Relaxed point defects in ZnSnIn2O6 (Ibca)

Each is one defect in a periodic cell, named by the atoms that it adds and removes. Nearby atoms may have rearranged, and its site needn't be the most stable one. Unless it was free, the lattice is the bulk crystal's, which may come from another functional.

Zn in place of one O atom (In16O47Sn8Zn9, charge +3, atomic moments summing to 0.7 μB), loosely relaxed in r2SCAN+rVV10:
80
Lattice="-9.8698 0 0 0 -9.9365 0 0 0 10.0018" pbc="T T T"
In -2.44 -4.648 0.017
In -4.881 -7.411 0.36
In -9.84 -2.507 0.366
O -8.91 -6.433 1.147
O -0.863 -8.509 1.226
O -8.304 -3.804 1.198
O -3.844 -3.438 1.202
O -5.947 -1.497 1.178
O -1.553 -1.229 1.182
O -3.311 -6.155 1.285
O -6.477 -8.689 1.434
O -6.036 -5.89 1.469
O -3.752 -8.897 1.557
O -1.12 -3.939 1.617
O -8.701 -1.043 1.619
Zn -8.296 -8.077 1.886
Zn -2.316 -7.499 2.408
Sn -5.159 -0.124 2.444
Sn -9.491 -4.962 2.521
Sn -4.553 -4.876 2.459
Zn -2.418 -2.564 2.522
Zn -7.393 -2.491 2.505
Sn -0.434 -0.15 2.556
Zn -6.49 -6.9 3.123
O -6.074 -3.847 3.413
O -3.72 -1.156 3.418
O -8.778 -8.995 3.506
O -1.118 -6.078 3.457
O -4.607 -6.647 3.647
O -1.571 -8.791 3.812
O -8.212 -6.223 3.794
O -8.813 -3.517 3.831
O -1.06 -1.585 3.846
O -6.398 -1.043 3.825
O -3.371 -3.922 3.853
In -9.865 -7.502 4.705
In -4.9 -2.504 4.684
In -2.444 -0.35 5.047
In -7.413 -9.666 5.073
In -2.375 -5.275 5.057
In -7.391 -4.619 5.057
In -9.845 -2.504 5.409
In -4.89 -7.458 5.533
O -3.331 -8.756 6.215
O -1 -6.465 6.232
O -6.496 -6.156 6.209
O -1.535 -3.775 6.216
O -5.951 -3.478 6.218
O -3.868 -1.498 6.218
O -8.283 -1.221 6.21
O -8.801 -8.475 6.261
O -6.034 -8.922 6.523
O -3.756 -5.986 6.53
O -8.716 -3.922 6.614
O -1.1 -1.059 6.604
Zn -2.448 -7.458 7.512
Zn -7.399 -7.447 7.526
Sn -5.278 -4.958 7.512
Sn -0.351 -4.949 7.524
Zn -7.381 -2.494 7.519
Zn -2.433 -2.491 7.527
Sn -9.482 -0.035 7.542
Sn -4.526 -0.024 7.523
O -1.123 -8.904 8.417
O -8.732 -6.028 8.411
O -3.774 -3.948 8.434
O -6.039 -1.033 8.426
O -3.876 -8.454 8.817
O -5.95 -6.475 8.785
O -1.594 -6.15 8.808
O -6.476 -3.77 8.815
O -1.017 -3.488 8.827
O -8.797 -1.497 8.827
O -3.342 -1.205 8.825
O -8.265 -8.742 8.912
In -0.053 -7.432 9.53
In -4.9 -2.504 9.609
In -7.418 -5.262 9.947
In -2.414 -9.654 9.98
In -7.357 -0.363 9.994

Zn in place of one Sn atom (In16O48Sn7Zn9, charge -2), loosely relaxed in r2SCAN+rVV10:
80
Lattice="-9.8698 0 0 0 -9.9365 0 0 0 10.0018" pbc="T T T"
In -2.504 -9.602 0.033
In -7.387 -5.299 0.01
In -2.463 -4.643 0.003
In -7.368 -0.307 0.043
In -4.952 -7.507 0.398
In -9.863 -2.48 0.369
O -6.55 -8.682 1.114
O -1.011 -8.455 1.197
O -8.839 -6.442 1.19
O -3.366 -6.144 1.168
O -8.301 -3.782 1.184
O -3.88 -3.479 1.202
O -6.025 -1.527 1.18
O -1.565 -1.19 1.169
O -3.779 -8.866 1.565
O -6.051 -5.991 1.571
O -1.127 -3.918 1.576
O -8.76 -1.049 1.576
Zn -7.343 -7.505 2.514
Zn -2.535 -7.518 2.496
Sn -9.497 -4.971 2.496
Sn -4.549 -4.97 2.496
Zn -7.346 -2.436 2.475
Zn -2.534 -2.422 2.5
Zn -5.273 -0.001 2.497
Sn -0.37 -0.002 2.495
O -8.76 -8.892 3.415
O -1.127 -6.024 3.416
O -6.051 -3.95 3.421
O -3.779 -1.074 3.429
O -1.565 -8.751 3.822
O -6.025 -8.413 3.811
O -3.88 -6.46 3.791
O -8.299 -6.161 3.807
O -3.367 -3.796 3.824
O -8.84 -3.499 3.801
O -1.01 -1.486 3.795
O -6.555 -1.261 3.878
In -9.861 -7.462 4.622
In -4.953 -2.432 4.594
In -7.367 -9.633 4.949
In -2.463 -5.297 4.989
In -7.388 -4.643 4.981
In -2.505 -0.339 4.96
In -4.958 -7.473 5.323
In -9.856 -2.477 5.355
O -3.371 -8.753 6.165
O -8.827 -8.458 6.187
O -1.031 -6.459 6.197
O -6.507 -6.15 6.187
O -1.56 -3.786 6.181
O -5.959 -3.485 6.192
O -3.898 -1.503 6.228
O -8.312 -1.181 6.196
O -6.069 -8.887 6.598
O -3.81 -6.026 6.565
O -8.735 -3.923 6.575
O -1.138 -1.047 6.569
Zn -7.385 -7.471 7.498
Zn -2.48 -7.46 7.499
Sn -5.303 -4.97 7.496
Sn -0.362 -4.97 7.495
Zn -7.385 -2.47 7.496
Zn -2.479 -2.48 7.498
Sn -9.5 -0.002 7.498
Sn -4.564 -0.002 7.497
O -1.14 -8.894 8.425
O -8.735 -6.018 8.418
O -3.811 -3.914 8.429
O -6.068 -1.053 8.396
O -8.312 -8.76 8.799
O -3.899 -8.437 8.767
O -5.956 -6.454 8.802
O -1.558 -6.155 8.812
O -6.508 -3.791 8.806
O -1.031 -3.483 8.795
O -8.827 -1.482 8.808
O -3.372 -1.186 8.831
In -9.855 -7.466 9.639
In -4.958 -2.469 9.67

Zn in place of one Sn atom (In16O48Sn7Zn9, charge -1, atomic moments summing to 0.9 μB), relaxed in r2SCAN+rVV10:
80
Lattice="-9.8698 0 0 0 -9.9365 0 0 0 10.0018" pbc="T T T"
In -2.499 -9.619 0.02
In -7.399 -5.3 0.001
In -7.363 -0.325 0.037
In -4.96 -7.493 0.39
In -9.865 -2.482 0.36
O -6.505 -8.726 1.161
O -1.051 -8.45 1.202
O -8.839 -6.452 1.195
O -3.37 -6.172 1.174
O -8.302 -3.783 1.179
O -3.881 -3.503 1.198
O -6.013 -1.536 1.175
O -1.574 -1.194 1.174
O -3.801 -8.88 1.617
O -6.062 -6.001 1.576
O -1.13 -3.917 1.578
O -8.764 -1.049 1.575
Zn -7.345 -7.5 2.529
Zn -2.508 -7.48 2.505
Sn -9.494 -4.968 2.495
Sn -4.564 -4.97 2.496
Zn -7.35 -2.453 2.457
Zn -2.506 -2.463 2.489
Zn -5.268 -0.006 2.502
Sn -0.378 -0.002 2.496
O -8.764 -8.89 3.418
O -1.131 -6.019 3.414
O -6.061 -3.93 3.418
O -3.789 -1.072 3.386
O -1.574 -8.746 3.818
O -6.012 -8.41 3.817
O -3.884 -6.442 3.795
O -8.307 -6.152 3.811
O -3.369 -3.778 3.82
O -8.822 -3.47 3.788
O -1.044 -1.489 3.793
O -6.485 -1.194 3.801
In -9.864 -7.457 4.631
In -4.948 -2.452 4.605
In -7.364 -9.609 4.958
In -2.467 -5.29 4.998
In -7.396 -4.643 4.989
In -2.496 -0.323 4.976
In -4.956 -7.463 5.336
In -9.862 -2.476 5.353
O -3.372 -8.75 6.18
O -8.825 -8.455 6.196
O -1.036 -6.457 6.197
O -6.508 -6.145 6.189
O -1.562 -3.782 6.179
O -5.964 -3.479 6.188
O -3.895 -1.493 6.2
O -8.294 -1.181 6.166
O -6.067 -8.883 6.603
O -3.81 -6.024 6.571
O -8.741 -3.92 6.57
O -1.128 -1.044 6.567
Zn -7.392 -7.465 7.503
Zn -2.475 -7.458 7.502
Sn -5.307 -4.971 7.497
Sn -0.363 -4.971 7.496
Zn -7.391 -2.475 7.494
Zn -2.474 -2.483 7.497
Sn -9.49 -0.002 7.498
Sn -4.567 -0.003 7.499
O -1.131 -8.898 8.429
O -8.741 -6.023 8.418
O -3.811 -3.919 8.425
O -6.066 -1.059 8.393
O -8.302 -8.76 8.823
O -3.895 -8.449 8.8
O -5.963 -6.46 8.804
O -1.562 -6.159 8.813
O -6.512 -3.797 8.801
O -1.035 -3.487 8.796
O -8.823 -1.487 8.797
O -3.373 -1.192 8.819
In -9.864 -7.466 9.642
In -4.957 -2.482 9.66
In -2.466 -4.655 9.999

Zn in place of one In atom (In15O48Sn8Zn9, charge -1), relaxed in r2SCAN+rVV10:
80
Lattice="-9.8698 0 0 0 -9.9365 0 0 0 10.0018" pbc="T T T"
Zn -7.399 -5.262 0
In -2.464 -4.644 -0.001
In -4.966 -7.425 0.353
In -9.833 -2.52 0.359
O -6.497 -8.764 1.18
O -1.028 -8.447 1.196
O -8.787 -6.464 1.19
O -3.358 -6.159 1.178
O -8.275 -3.808 1.153
O -3.887 -3.477 1.208
O -5.962 -1.49 1.202
O -1.549 -1.193 1.17
O -3.806 -8.881 1.572
O -6.063 -6.001 1.57
O -1.122 -3.926 1.576
O -8.728 -1.056 1.576
Sn -5.3 -9.932 2.497
Zn -7.384 -7.412 2.454
Zn -2.461 -7.448 2.495
Sn -9.454 -4.984 2.453
Sn -4.578 -4.977 2.487
Zn -7.386 -2.516 2.472
Zn -2.458 -2.491 2.494
Sn -0.358 -0.002 2.487
O -8.736 -8.892 3.416
O -1.109 -6.012 3.409
O -6.057 -3.913 3.431
O -3.8 -1.045 3.422
O -1.56 -8.75 3.813
O -5.967 -8.444 3.795
O -3.888 -6.457 3.801
O -8.288 -6.159 3.821
O -3.369 -3.782 3.817
O -8.827 -3.486 3.785
O -1.034 -1.485 3.794
O -6.495 -1.186 3.815
In -9.857 -7.445 4.627
In -4.933 -2.486 4.644
In -7.397 -9.608 4.998
In -2.463 -5.292 4.998
In -7.398 -4.644 4.999
In -2.463 -0.318 4.998
In -4.939 -7.446 5.369
In -9.863 -2.488 5.353
O -3.365 -8.751 6.184
O -8.831 -8.447 6.2
O -1.041 -6.459 6.197
O -6.508 -6.16 6.175
O -1.559 -3.784 6.18
O -5.969 -3.487 6.211
O -3.891 -1.486 6.203
O -8.3 -1.187 6.18
O -6.06 -8.894 6.579
O -3.818 -6.011 6.587
O -8.738 -3.915 6.567
O -1.126 -1.046 6.575
Sn -9.495 -9.933 7.5
Zn -7.41 -7.406 7.549
Zn -2.469 -7.447 7.505
Sn -5.342 -4.985 7.544
Sn -0.348 -4.978 7.509
Zn -7.408 -2.516 7.521
Zn -2.469 -2.491 7.503
Sn -4.569 -0.002 7.508
O -1.12 -8.881 8.426
O -8.732 -6.002 8.425
O -3.806 -3.927 8.423
O -6.068 -1.058 8.419
O -8.298 -8.761 8.816
O -3.899 -8.448 8.802
O -6.005 -6.465 8.806
O -1.569 -6.158 8.821
O -6.521 -3.81 8.846
O -1.04 -3.478 8.79
O -8.832 -1.49 8.794
O -3.378 -1.192 8.828
In -9.83 -7.424 9.646
In -4.963 -2.52 9.638
In -2.463 -9.611 10
In -7.398 -0.329 9.998

Sn in place of one O atom (In16O47Sn9Zn8, charge +2), loosely relaxed in r2SCAN+rVV10:
80
Lattice="-9.8698 0 0 0 -9.9365 0 0 0 10.0018" pbc="T T T"
In -7.327 -0.312 0.027
In -4.872 -7.44 0.311
In -9.82 -2.495 0.365
O -8.977 -6.334 1.094
O -6.71 -8.46 1.23
O -0.705 -8.544 1.194
O -3.323 -6.138 1.188
O -8.272 -3.773 1.236
O -3.862 -3.445 1.214
O -1.546 -1.218 1.18
O -5.894 -1.346 1.256
O -3.705 -8.858 1.493
O -5.993 -5.939 1.558
O -1.129 -3.906 1.588
O -8.691 -1.041 1.628
Zn -8.611 -8.145 1.651
Zn -2.466 -7.488 2.514
Sn -9.537 -4.923 2.532
Sn -4.451 -4.915 2.497
Zn -7.356 -2.494 2.536
Zn -2.426 -2.549 2.51
Sn -0.413 -0.183 2.572
Sn -5.135 -0.025 2.714
Sn -6.585 -7.189 3.127
O -1.127 -6.088 3.417
O -3.674 -1.238 3.448
O -8.702 -8.945 3.466
O -6.011 -4.016 3.468
O -1.535 -8.828 3.786
O -3.914 -6.552 3.779
O -8.346 -6.14 3.801
O -8.816 -3.496 3.84
O -3.304 -3.868 3.856
O -1.026 -1.597 3.857
O -6.496 -1.352 3.955
In -0.01 -7.511 4.677
In -4.875 -2.579 4.706
In -2.424 -5.346 5.025
In -2.453 -0.376 5.032
In -7.392 -9.78 5.054
In -7.398 -4.608 5.067
In -9.854 -2.52 5.423
In -4.869 -7.437 5.468
O -3.33 -8.763 6.175
O -8.792 -8.508 6.205
O -1.007 -6.49 6.218
O -6.492 -6.152 6.22
O -1.561 -3.807 6.195
O -3.873 -1.516 6.234
O -5.964 -3.486 6.269
O -8.31 -1.241 6.263
O -6.029 -8.921 6.464
O -3.783 -5.996 6.601
O -8.719 -3.917 6.623
O -1.114 -1.068 6.61
Zn -7.405 -7.457 7.488
Zn -2.483 -7.453 7.492
Sn -5.285 -4.948 7.549
Sn -0.371 -4.944 7.489
Zn -2.457 -2.493 7.519
Sn -9.485 -0.036 7.539
Sn -4.532 -0.025 7.494
Zn -7.379 -2.493 7.565
O -1.144 -8.898 8.398
O -8.73 -6.005 8.376
O -6.043 -1.008 8.438
O -3.795 -3.893 8.45
O -8.29 -8.737 8.849
O -3.889 -8.446 8.751
O -5.978 -6.44 8.822
O -1.618 -6.119 8.768
O -1.005 -3.472 8.81
O -3.346 -1.186 8.827
O -6.472 -3.749 8.883
O -8.78 -1.47 8.86
In -0.08 -7.389 9.44
In -4.911 -2.436 9.684
In -2.417 -9.641 9.983
In -7.424 -5.259 9.981
In -2.452 -4.612 9.992

Sn in place of one O atom (In16O47Sn9Zn8, charge +4), loosely relaxed in r2SCAN+rVV10:
80
Lattice="-9.8698 0 0 0 -9.9365 0 0 0 10.0018" pbc="T T T"
In -4.897 -7.4 0.337
In -0.034 -2.39 0.333
O -0.807 -8.458 1.211
O -3.321 -6.126 1.223
O -8.358 -3.707 1.189
O -3.909 -3.431 1.212
O -5.969 -1.429 1.181
O -1.613 -1.152 1.208
O -6.592 -8.648 1.288
O -8.755 -6.427 1.329
Zn -8.567 -8.489 1.439
O -3.823 -8.847 1.57
O -5.993 -5.95 1.588
O -1.217 -3.836 1.565
O -8.752 -0.873 1.586
Sn -9.632 -4.845 2.422
Sn -4.463 -4.89 2.529
Zn -7.334 -2.489 2.484
Zn -2.55 -2.441 2.494
Sn -5.284 -0.002 2.507
Zn -2.534 -7.452 2.557
Sn -0.502 -0.111 2.598
Sn -7.096 -6.904 3.048
O -6.059 -3.92 3.426
O -3.811 -1.038 3.435
O -8.767 -8.773 3.469
O -0.951 -6.053 3.502
O -1.638 -8.796 3.807
O -3.872 -6.431 3.829
O -6.514 -1.152 3.804
O -5.905 -8.425 3.851
O -8.828 -3.666 3.853
O -3.346 -3.748 3.859
O -1.06 -1.575 3.852
In -4.942 -2.464 4.675
In -0.171 -7.589 4.791
In -2.452 -5.248 5.047
In -7.367 -9.64 5.087
In -7.362 -4.589 5.088
In -2.502 -0.373 5.06
In -9.854 -2.5 5.41
In -4.859 -7.436 5.467
O -3.332 -8.744 6.204
O -6.524 -6.156 6.179
O -1.554 -3.758 6.204
O -5.967 -3.457 6.231
O -3.91 -1.487 6.232
O -8.312 -1.189 6.199
O -8.809 -8.445 6.264
O -1.056 -6.437 6.254
O -6.049 -8.856 6.617
O -3.806 -5.975 6.611
O -8.719 -3.907 6.615
O -1.125 -1.04 6.592
Sn -4.532 -9.918 7.515
Zn -2.517 -7.405 7.519
Sn -5.299 -4.932 7.531
Sn -0.384 -4.898 7.519
Zn -7.386 -2.481 7.498
Zn -2.471 -2.462 7.513
Sn -9.523 -0.005 7.532
Zn -7.374 -7.449 7.565
O -1.153 -8.861 8.413
O -3.805 -3.878 8.419
O -6.032 -1.058 8.372
O -8.769 -5.957 8.479
O -3.889 -8.409 8.808
O -6.004 -6.418 8.829
O -1.631 -6.083 8.8
O -6.487 -3.736 8.846
O -1.046 -3.432 8.819
O -8.811 -1.462 8.802
O -3.351 -1.15 8.834
O -8.322 -8.7 8.958
In -0.122 -7.343 9.492
In -4.901 -2.453 9.623
In -7.303 -0.385 9.888
In -2.456 -9.581 9.994
In -7.415 -5.203 9.984
In -2.511 -4.59 9.977

Sn in place of one O atom (In16O47Sn9Zn8, charge +6), loosely relaxed in r2SCAN+rVV10:
80
Lattice="-9.8698 0 0 0 -9.9365 0 0 0 10.0018" pbc="T T T"
In -2.475 -9.579 0.018
In -7.426 -5.188 0.034
In -2.462 -4.558 0.047
In -4.869 -7.382 0.331
In -0.035 -2.357 0.368
Zn -8.657 -8.575 1.207
O -0.879 -8.368 1.233
O -3.321 -6.117 1.224
O -8.359 -3.684 1.201
O -5.97 -1.436 1.201
O -1.598 -1.118 1.236
O -6.58 -8.63 1.284
O -3.896 -3.424 1.253
O -3.814 -8.852 1.576
O -8.597 -6.431 1.592
O -5.982 -5.983 1.637
O -1.196 -3.807 1.61
O -8.763 -0.772 1.577
Sn -9.61 -4.801 2.475
Zn -7.307 -2.495 2.519
Zn -2.505 -2.449 2.545
Sn -5.211 -0.075 2.519
Zn -2.484 -7.45 2.562
Sn -4.453 -4.894 2.563
Sn -0.497 -0.063 2.626
Sn -7.063 -7.232 2.854
O -8.626 -8.642 3.447
O -6.03 -3.892 3.428
O -3.746 -1.066 3.457
O -0.879 -5.998 3.58
O -5.809 -8.538 3.815
O -3.82 -6.453 3.819
O -8.809 -3.558 3.837
O -6.482 -1.183 3.848
O -1.531 -8.746 3.872
O -3.323 -3.766 3.892
O -1.028 -1.538 3.869
O -7.25 -6.503 4.717
In -4.899 -2.493 4.703
In -0.02 -7.5 4.834
In -7.373 -4.499 5.035
In -7.356 -9.648 5.11
In -2.443 -5.266 5.06
In -2.481 -0.343 5.07
In -4.897 -7.438 5.365
In -9.867 -2.503 5.419
O -3.381 -8.724 6.178
O -1.555 -3.764 6.228
O -3.936 -1.464 6.244
O -8.312 -1.207 6.211
O -1.09 -6.458 6.294
O -5.943 -3.621 6.266
O -8.804 -8.474 6.368
O -6.089 -8.707 6.64
O -4.009 -5.964 6.555
O -8.694 -3.947 6.632
O -1.146 -1.06 6.611
Sn -4.549 -9.878 7.505
Zn -2.546 -7.43 7.487
Sn -0.394 -4.89 7.537
Zn -7.403 -2.503 7.525
Zn -2.435 -2.418 7.536
Sn -9.555 -0.046 7.556
Zn -7.437 -7.581 7.723
Sn -5.194 -4.835 7.697
O -6.031 -1.046 8.339
O -1.188 -8.891 8.411
O -3.706 -3.809 8.473
O -8.806 -5.983 8.567
O -6.065 -6.4 8.734
O -3.904 -8.38 8.799
O -1.72 -6.052 8.767
O -8.791 -1.479 8.812
O -3.358 -1.108 8.831
O -6.438 -3.7 8.935
O -1.005 -3.428 8.852
O -8.384 -8.714 9.115
In -0.263 -7.332 9.467
In -4.837 -2.395 9.678
In -7.272 -0.437 9.89

Sn in place of one O atom (In16O47Sn9Zn8, charge +3, atomic moments summing to 0.7 μB), loosely relaxed in r2SCAN+rVV10:
80
Lattice="-9.8698 0 0 0 -9.9365 0 0 0 10.0018" pbc="T T T"
In -2.453 -4.621 0.004
In -4.856 -7.417 0.33
In -9.848 -2.499 0.363
O -8.874 -6.435 1.149
O -0.771 -8.53 1.209
O -3.34 -6.141 1.223
O -8.296 -3.796 1.203
O -3.869 -3.442 1.209
O -5.98 -1.541 1.154
O -1.563 -1.22 1.194
O -6.513 -8.709 1.413
O -3.755 -8.874 1.57
Zn -8.541 -8.307 1.56
O -1.125 -3.925 1.597
O -8.702 -1.012 1.621
O -6.036 -6.012 1.659
Sn -5.123 -0.205 2.381
Zn -2.426 -7.44 2.533
Sn -9.505 -4.945 2.515
Sn -4.488 -4.886 2.511
Zn -2.414 -2.559 2.522
Zn -7.4 -2.495 2.526
Sn -0.443 -0.164 2.584
Sn -6.641 -7.254 3.18
O -1.096 -6.064 3.438
O -6.044 -3.879 3.437
O -3.702 -1.138 3.426
O -8.697 -8.899 3.466
O -1.541 -8.799 3.809
O -3.968 -6.512 3.799
O -8.266 -6.139 3.83
O -8.801 -3.476 3.817
O -6.381 -1.03 3.811
O -3.337 -3.825 3.86
O -1.063 -1.588 3.859
In -0.013 -7.488 4.699
In -4.885 -2.5 4.697
In -2.436 -5.311 5.029
In -7.422 -9.709 5.102
In -7.393 -4.569 5.073
In -2.44 -0.346 5.058
In 0.001 -2.519 5.411
In -4.848 -7.423 5.518
O -3.329 -8.751 6.203
O -1.021 -6.473 6.223
O -6.489 -6.139 6.207
O -1.562 -3.793 6.194
O -5.952 -3.461 6.24
O -3.866 -1.491 6.223
O -8.305 -1.236 6.22
O -8.798 -8.474 6.253
O -6.023 -8.905 6.495
O -3.77 -5.989 6.618
O -8.727 -3.913 6.614
O -1.111 -1.064 6.61
Zn -7.408 -7.437 7.518
Zn -2.464 -7.447 7.503
Sn -5.286 -4.952 7.532
Sn -0.378 -4.939 7.496
Zn -7.398 -2.512 7.528
Zn -2.443 -2.492 7.517
Sn -9.501 -0.029 7.541
Sn -4.526 -0.017 7.511
O -1.132 -8.882 8.404
O -8.739 -6.007 8.39
O -3.778 -3.923 8.429
O -6.04 -1.048 8.398
O -3.873 -8.46 8.807
O -5.979 -6.455 8.842
O -1.622 -6.118 8.786
O -6.485 -3.782 8.839
O -1.022 -3.473 8.813
O -8.81 -1.499 8.818
O -3.344 -1.19 8.832
O -8.276 -8.726 8.936
In -0.094 -7.369 9.48
In -4.894 -2.507 9.594
In -7.352 -0.403 9.944
In -2.394 -9.642 9.98
In -7.424 -5.272 9.979

Sn in place of one O atom (In16O47Sn9Zn8, charge +5, atomic moments summing to 0.7 μB), loosely relaxed in r2SCAN+rVV10:
80
Lattice="-9.8698 0 0 0 -9.9365 0 0 0 10.0018" pbc="T T T"
In -2.463 -9.572 0.021
In -7.426 -5.188 0.022
In -2.461 -4.56 0.049
In -4.872 -7.387 0.33
In -0.027 -2.355 0.372
Zn -8.647 -8.591 1.204
O -0.887 -8.377 1.241
O -3.318 -6.119 1.223
O -8.351 -3.682 1.197
O -5.967 -1.453 1.206
O -1.595 -1.12 1.243
O -6.563 -8.652 1.263
O -3.89 -3.421 1.251
O -8.627 -6.443 1.534
O -3.808 -8.852 1.578
O -5.992 -5.976 1.618
O -1.195 -3.798 1.61
O -8.761 -0.779 1.573
Sn -9.609 -4.804 2.468
Zn -7.312 -2.503 2.522
Zn -2.509 -2.447 2.549
Sn -5.213 -0.073 2.516
Zn -2.485 -7.453 2.567
Sn -4.458 -4.897 2.553
Sn -0.494 -0.063 2.641
Sn -7.068 -7.229 2.844
O -8.635 -8.655 3.448
O -6.038 -3.909 3.437
O -3.753 -1.066 3.462
O -0.897 -6.003 3.571
O -5.813 -8.541 3.814
O -3.836 -6.451 3.818
O -8.809 -3.553 3.839
O -6.485 -1.189 3.844
O -1.536 -8.745 3.884
O -3.334 -3.769 3.89
O -1.044 -1.542 3.877
In -4.909 -2.49 4.708
In -0.018 -7.496 4.839
O -7.256 -6.53 4.751
In -7.382 -4.507 5.048
In -7.352 -9.647 5.108
In -2.444 -5.27 5.058
In -2.487 -0.334 5.077
In -4.911 -7.434 5.375
In -9.861 -2.492 5.423
O -3.384 -8.716 6.178
O -1.556 -3.759 6.225
O -3.93 -1.467 6.247
O -8.308 -1.2 6.215
O -1.081 -6.45 6.294
O -5.947 -3.614 6.266
O -8.798 -8.471 6.364
O -3.993 -5.963 6.555
O -8.698 -3.935 6.635
O -1.143 -1.052 6.616
O -6.089 -8.714 6.65
Sn -4.541 -9.877 7.504
Zn -2.535 -7.427 7.485
Sn -0.397 -4.886 7.536
Zn -7.402 -2.501 7.525
Zn -2.43 -2.414 7.538
Sn -9.552 -0.035 7.561
Zn -7.446 -7.565 7.712
Sn -5.196 -4.837 7.694
O -6.02 -1.054 8.337
O -1.176 -8.868 8.422
O -8.799 -5.981 8.541
O -3.706 -3.808 8.473
O -6.06 -6.409 8.731
O -3.896 -8.381 8.8
O -1.717 -6.048 8.767
O -8.788 -1.479 8.81
O -3.349 -1.105 8.836
O -6.437 -3.697 8.932
O -1.007 -3.424 8.856
O -8.386 -8.718 9.109
In -0.251 -7.305 9.496
In -4.836 -2.397 9.676
In -7.26 -0.441 9.886

Sn in place of one Zn atom (In16O48Sn9Zn7, charge +2), loosely relaxed in r2SCAN+rVV10:
80
Lattice="-9.8698 0 0 0 -9.9365 0 0 0 10.0018" pbc="T T T"
In -4.882 -7.44 0.306
In -0.017 -2.483 0.35
O -6.53 -8.735 1.169
O -1.04 -8.443 1.195
O -3.398 -6.148 1.196
O -8.327 -3.813 1.191
O -3.92 -3.482 1.207
O -5.985 -1.471 1.185
O -1.576 -1.191 1.172
O -8.787 -6.512 1.251
O -3.829 -8.884 1.559
O -6.101 -6.074 1.635
O -1.156 -3.917 1.577
O -8.737 -1.047 1.583
Sn -7.401 -7.454 2.501
Zn -2.467 -7.456 2.5
Sn -4.539 -4.953 2.524
Sn -9.546 -4.92 2.517
Zn -7.401 -2.486 2.499
Zn -2.467 -2.487 2.5
Sn -5.257 -0.054 2.483
Sn -0.394 -0.021 2.474
O -8.702 -8.837 3.366
O -1.104 -6.026 3.441
O -6.066 -3.926 3.417
O -3.778 -1.057 3.422
O -6.015 -8.398 3.748
O -1.535 -8.763 3.805
O -3.893 -6.467 3.804
O -8.272 -6.176 3.832
O -3.358 -3.783 3.828
O -8.817 -3.503 3.815
O -1.013 -1.491 3.793
O -6.475 -1.161 3.808
In -0.051 -7.469 4.694
In -4.916 -2.491 4.652
In -7.386 -9.661 5.046
In -2.47 -5.285 5.026
In -7.387 -4.617 5.039
In -2.446 -0.33 5.009
In -4.915 -7.438 5.39
In -0.01 -2.502 5.374
O -3.362 -8.749 6.161
O -8.822 -8.474 6.179
O -1.047 -6.458 6.229
O -6.5 -6.154 6.189
O -1.563 -3.787 6.192
O -5.964 -3.47 6.21
O -3.884 -1.49 6.195
O -8.31 -1.211 6.182
O -6.052 -8.885 6.55
O -3.802 -6.013 6.595
O -8.739 -3.934 6.594
O -1.129 -1.06 6.578
Zn -7.402 -7.454 7.501
Zn -2.467 -7.454 7.501
Sn -5.294 -4.955 7.505
Sn -0.378 -4.964 7.519
Zn -7.401 -2.485 7.501
Zn -2.466 -2.487 7.501
Sn -9.51 -0.018 7.499
Sn -4.555 -0.011 7.481
O -1.132 -8.896 8.406
O -3.803 -3.914 8.423
O -6.063 -1.039 8.409
O -8.751 -6.025 8.453
O -8.302 -8.755 8.813
O -3.886 -8.453 8.772
O -5.98 -6.436 8.823
O -1.571 -6.161 8.841
O -6.494 -3.761 8.819
O -1.049 -3.485 8.807
O -8.84 -1.504 8.792
O -3.37 -1.187 8.81
In -0.019 -7.472 9.611
In -4.923 -2.474 9.627
In -2.461 -9.626 9.976
In -7.414 -5.249 9.956
In -2.489 -4.644 9.994
In -7.417 -0.357 9.962

Sn in place of one In atom (In15O48Sn9Zn8, charge +1), loosely relaxed in r2SCAN+rVV10:
80
Lattice="-9.8698 0 0 0 -9.9365 0 0 0 10.0018" pbc="T T T"
In -4.935 -7.45 0.356
In -0.001 -2.483 0.362
O -6.501 -8.751 1.17
O -1.048 -8.447 1.219
O -8.821 -6.454 1.218
O -3.368 -6.152 1.17
O -8.304 -3.775 1.184
O -3.894 -3.479 1.2
O -5.977 -1.486 1.2
O -1.566 -1.193 1.183
O -3.801 -8.883 1.589
O -6.068 -6.019 1.589
O -1.138 -3.935 1.588
O -8.731 -1.033 1.588
Zn -2.499 -7.461 2.49
Zn -7.37 -7.438 2.491
Sn -9.499 -4.959 2.487
Sn -4.562 -4.962 2.493
Zn -7.392 -2.486 2.497
Zn -2.476 -2.482 2.496
Sn -5.306 -0.003 2.495
Sn -0.371 -0.009 2.484
O -8.781 -8.836 3.435
O -1.09 -6.067 3.434
O -6.068 -3.928 3.428
O -3.801 -1.038 3.427
O -5.987 -8.442 3.788
O -3.882 -6.459 3.788
O -3.366 -3.78 3.816
O -8.835 -3.507 3.804
O -1.034 -1.46 3.802
O -6.504 -1.186 3.815
O -1.523 -8.701 3.889
O -8.343 -6.202 3.888
Sn -9.869 -7.449 4.612
In -4.934 -2.482 4.642
In -7.387 -9.617 5.001
In -2.482 -5.284 5.001
In -7.395 -4.64 5.017
In -2.474 -0.328 5.016
In -4.936 -7.451 5.356
In -0.001 -2.484 5.363
O -8.891 -8.432 6.135
O -0.98 -6.472 6.134
O -3.378 -8.75 6.184
O -6.491 -6.153 6.182
O -1.555 -3.806 6.185
O -5.97 -3.475 6.206
O -3.9 -1.489 6.208
O -8.316 -1.161 6.185
O -6.079 -8.88 6.578
O -3.791 -6.023 6.578
O -8.732 -3.906 6.584
O -1.137 -1.061 6.585
Zn -2.494 -7.463 7.514
Zn -7.376 -7.438 7.516
Sn -5.295 -4.961 7.499
Sn -0.351 -4.96 7.503
Zn -7.399 -2.477 7.504
Zn -2.47 -2.489 7.505
Sn -9.518 -0.006 7.507
Sn -4.578 -0.004 7.501
O -1.137 -8.881 8.425
O -8.733 -6.021 8.425
O -3.798 -3.915 8.416
O -6.072 -1.051 8.417
O -8.31 -8.744 8.777
O -3.904 -8.456 8.801
O -5.965 -6.446 8.801
O -1.56 -6.157 8.776
O -6.495 -3.777 8.819
O -1.033 -3.485 8.805
O -8.836 -1.482 8.806
O -3.375 -1.187 8.82
In 0 -7.451 9.642
In -4.935 -2.483 9.64
In -2.475 -9.623 10
In -7.393 -5.279 9.999
In -2.469 -4.649 9.987
In -7.404 -0.315 9.986
